Relaxed structures from a DFT study of an interstitial O2 molecule in amorphous InGaZnO4 (cooled at 3 K/ps)

They can include metastable forms and reference structures, such as a clean host or a free molecule. Learned potentials proposed many of the starting structures, and made any amorphous part.

A periodic cell (Ga24In24O98Zn24, charge -2), relaxed in HSE06:
170
Lattice="12.7568 0 0 0 12.7568 0 0 0 12.7568" pbc="T T T"
O 12.381 8.242 0.142
Zn 2.551 10.653 0.104
O 4.799 10.34 0.341
O 5.031 3.964 0.433
O 2.499 8.613 0.395
Ga 8.553 9.048 0.405
O 9.865 10.47 0.427
O 10.091 0.943 0.504
O 5.152 7.315 0.507
O 1.603 5.407 0.598
O 9.512 7.468 0.627
O 5.166 0.754 0.728
Zn 12.481 4.769 0.902
Ga 4.229 8.73 1.083
In 11.89 10.094 1.172
O 11.798 3.031 1.339
In 6.217 11.662 1.272
Ga 8.37 4.296 1.443
Zn 5.366 5.653 1.386
Zn 12.146 0.958 1.487
O 2.583 2.405 1.468
Zn 5.787 2.498 1.486
In 1.135 7.396 1.491
O 2.421 11.764 1.761
O 7.675 9.698 1.906
Zn 2.522 4.321 2.048
O 7.156 5.498 2.032
Zn 8.968 1.264 2.052
O 7.632 2.688 2.083
O 12.176 6.202 2.21
O 11.581 11.933 2.216
O 7.875 12.444 2.371
In 3.527 0.752 2.473
O 9.791 4.752 2.525
In 10.2 6.874 2.619
O 0.536 9.226 2.611
In 9.329 10.93 2.619
O 10.632 9.203 2.783
O 4.136 5.202 2.931
O 3.728 9.024 2.892
O 5.016 12.076 3
O 4.897 2.238 3.214
In 11.137 3.285 3.341
O 2.055 6.775 3.267
In 1.94 10.551 3.346
O 12.523 1.387 3.515
O 1.254 3.875 3.549
O 5.742 7.423 3.518
Ga 3.884 7.159 3.657
O 8.538 7.264 3.717
Zn 7.328 8.816 3.838
O 9.626 1.951 3.856
Ga 7.055 6.118 3.856
Ga 4.786 3.837 4.033
Zn 4.744 10.349 3.967
Zn 6.659 12.507 3.993
Ga 11.98 9.254 4.073
Ga 11.761 12.443 4.095
Zn 7.836 2.826 4.163
In 0.482 5.718 4.269
O 2.524 0.908 4.443
Ga 1.22 2.256 4.427
O 6.571 10.568 4.444
O 9.978 11.784 4.368
O 6.549 4.273 4.476
O 12.012 7.403 4.576
O 0.121 10.947 4.553
O 11.61 4.499 4.921
O 7.407 1.109 5.111
O 3.113 10.678 5.082
O 3.6 3.89 5.453
O 3.666 7.167 5.496
In 9.39 0.555 5.695
O 6.917 6.423 5.805
O 11.084 9.423 5.778
O 11.456 0.503 5.852
O 8.061 9.105 5.918
Zn 10.243 4.76 6.221
Ga 3.143 5.547 6.174
Ga 11.149 7.619 6.175
In 2.991 12.512 6.213
O 0.852 2.498 6.253
O 8.658 3.516 6.346
O 1.322 5.657 6.44
O 9.682 6.588 6.394
O 5.202 12.285 6.517
Zn 6.275 1.191 6.622
Zn 6.912 4.583 6.562
In 6.617 10.52 6.579
O 1.129 8.925 6.702
Ga 8.144 7.506 6.831
O 5.185 9.092 6.793
In 3.159 9.171 6.762
Zn 9.54 10.177 6.782
In 12.664 10.559 6.843
Zn 5.391 7.181 6.896
O 8.318 11.842 6.909
Ga 12.738 1.049 7.022
O 1.06 12.302 7.007
Zn 3.831 2.823 7.082
O 5.829 2.994 7.245
Zn 0.723 4.028 7.524
O 4.409 5.556 7.517
O 11.828 7.395 7.829
O 3.426 1.09 7.949
O 10.939 11.089 7.873
Ga 9.259 3.044 8.024
O 9.786 1.267 8.079
O 10.71 4.142 8.121
In 1.019 7.145 8.145
O 3.232 10.982 8.111
O 9.065 8.666 8.244
O 7.344 5.641 8.335
O 6.942 7.044 8.292
O 2.971 7.746 8.346
O 2.587 3.664 8.416
O 6.555 0.906 8.646
O 12.639 1.663 8.747
In 4.888 12.251 8.652
In 8.295 12.451 8.931
O 6.69 10.842 9.017
Ga 6.318 2.705 9.076
Ga 3.803 4.942 9.1
Zn 10.426 7.628 9.061
O 0.294 5.09 9.158
O 0.285 10.323 9.32
O 8.044 3.37 9.395
Ga 1.982 11.093 9.43
In 2.054 1.925 9.575
Ga 11.11 10.681 9.638
Ga 10.97 1.322 9.655
Zn 8.127 9.409 9.718
O 5.043 3.811 9.806
Ga 11.363 4.615 9.861
Zn 8.183 5.352 10.069
O 9.296 10.976 10.137
O 10.019 6.053 10.19
O 1.64 12.695 10.236
O 1.182 7.372 10.399
In 3.275 7.986 10.39
O 9.069 0.883 10.542
O 11.118 8.88 10.518
O 10.927 2.924 10.613
O 3.359 5.827 10.614
O 5.179 8.584 10.586
O 11.45 12.439 10.592
O 4.807 12.19 10.701
O 2.507 9.994 10.861
In 0.457 9.131 11.142
O 6.328 2.25 11.224
O 1.319 3.232 11.173
In 1.344 5.319 11.163
In 5.882 10.428 11.165
O 3.387 1.768 11.324
Zn 8.298 2.475 11.266
O 6.784 5.521 11.362
Ga 5.654 4.084 11.529
Ga 0.311 12.484 11.481
Zn 6.241 7.337 11.636
O 7.644 8.826 11.565
Ga 4.984 0.978 11.682
O 11.988 5.332 11.765
In 10.878 7.097 11.908
In 9.31 12.152 12.002
O 7.254 11.666 12.22
O 0.394 10.875 12.394
Ga 2.021 2.197 12.526
Zn 10.644 2.785 12.549
O 8.925 3.778 12.523
O 0.593 0.988 12.724
